Relaxed structures: Ag(111) on ZrO2(100) (polar orthorhombic hafnia structure)

The metal film is strained to fit the substrate, and the learned potential PET-MAD placed it. DFT then relaxed the substrate's upper half and the film's two nearest planes, with the rest of the film rigid.

The substrate's slab alone (48 O and 24 Zr atoms), relaxed in r2SCAN+rVV10:
72
Lattice="0 5.0843 0 -15.184 0 0 0 0 30.2408" pbc="T T F"
O -15.154 1.287 5.5
O -10.093 1.287 5.5
O -5.031 1.287 5.5
O -12.684 4.002 5.714
O -7.622 4.002 5.714
O -2.561 4.002 5.714
Zr -13.97 2.564 6.45
Zr -8.908 2.564 6.45
Zr -3.847 2.564 6.45
Zr -11.346 0.098 6.616
Zr -6.284 0.098 6.616
Zr -1.223 0.098 6.616
O -12.431 1.661 7.29
O -7.37 1.661 7.29
O -2.308 1.661 7.29
O -15.071 3.856 7.591
O -10.01 3.856 7.591
O -4.948 3.856 7.591
O -15.068 1.322 8.09
O -10.007 1.322 8.09
O -4.946 1.322 8.09
O -12.39 4.3 8.458
O -7.329 4.3 8.458
O -2.267 4.3 8.458
Zr -11.341 2.582 9.055
Zr -6.279 2.582 9.055
Zr -1.218 2.582 9.055
Zr -14.02 0.035 9.337
Zr -8.959 0.035 9.337
Zr -3.897 0.035 9.337
O -13.007 1.831 9.902
O -7.946 1.831 9.902
O -2.885 1.831 9.902
O -10.316 3.813 10.425
O -5.255 3.813 10.425
O -0.193 3.813 10.425
O -10.316 1.271 10.615
O -5.255 1.271 10.615
O -0.193 1.271 10.615
O -12.991 4.337 11.105
O -7.93 4.337 11.105
O -2.869 4.337 11.105
Zr -14.019 2.571 11.699
Zr -8.958 2.571 11.699
Zr -3.896 2.571 11.699
Zr -11.344 0.028 11.976
Zr -6.282 0.028 11.976
Zr -1.221 0.028 11.976
O -12.4 1.733 12.58
O -7.338 1.733 12.58
O -2.277 1.733 12.58
O -15.068 3.861 12.944
O -10.007 3.861 12.944
O -4.945 3.861 12.944
O -15.075 1.308 13.447
O -10.014 1.308 13.447
O -4.953 1.308 13.447
O -12.438 4.185 13.733
O -7.377 4.185 13.733
O -2.315 4.185 13.733
Zr -11.348 2.631 14.419
Zr -6.286 2.631 14.419
Zr -1.225 2.631 14.419
Zr -13.97 0.013 14.58
Zr -8.909 0.013 14.58
Zr -3.847 0.013 14.58
O -12.682 1.448 15.32
O -7.621 1.448 15.32
O -2.559 1.448 15.32
O -15.157 3.823 15.531
O -10.095 3.823 15.531
O -5.034 3.823 15.531

The strained film alone (40 Ag atoms), relaxed in r2SCAN+rVV10:
40
Lattice="0 5.0843 0 -15.184 0 0 0 0 30.2408" pbc="T T F"
Ag -13.862 0.658 17.921
Ag -10.825 0.658 17.921
Ag -7.789 0.658 17.921
Ag -4.752 0.658 17.921
Ag -1.715 0.658 17.921
Ag -12.344 3.2 17.921
Ag -9.307 3.2 17.921
Ag -6.27 3.2 17.921
Ag -3.233 3.2 17.921
Ag -0.197 3.2 17.921
Ag -13.861 2.391 20.192
Ag -10.825 2.391 20.192
Ag -7.788 2.391 20.192
Ag -4.751 2.391 20.192
Ag -1.714 2.391 20.192
Ag -12.343 4.933 20.192
Ag -9.306 4.933 20.192
Ag -6.269 4.933 20.192
Ag -3.233 4.933 20.192
Ag -0.196 4.933 20.192
Ag -12.341 1.593 22.469
Ag -9.304 1.593 22.469
Ag -6.267 1.593 22.469
Ag -3.23 1.593 22.469
Ag -0.194 1.593 22.469
Ag -13.859 4.135 22.469
Ag -10.822 4.135 22.469
Ag -7.786 4.135 22.469
Ag -4.749 4.135 22.469
Ag -1.712 4.135 22.469
Ag -13.859 0.745 24.822
Ag -10.822 0.745 24.822
Ag -7.786 0.745 24.822
Ag -4.749 0.745 24.822
Ag -1.712 0.745 24.822
Ag -12.341 3.288 24.822
Ag -9.304 3.288 24.822
Ag -6.267 3.288 24.822
Ag -3.23 3.288 24.822
Ag -0.194 3.288 24.822
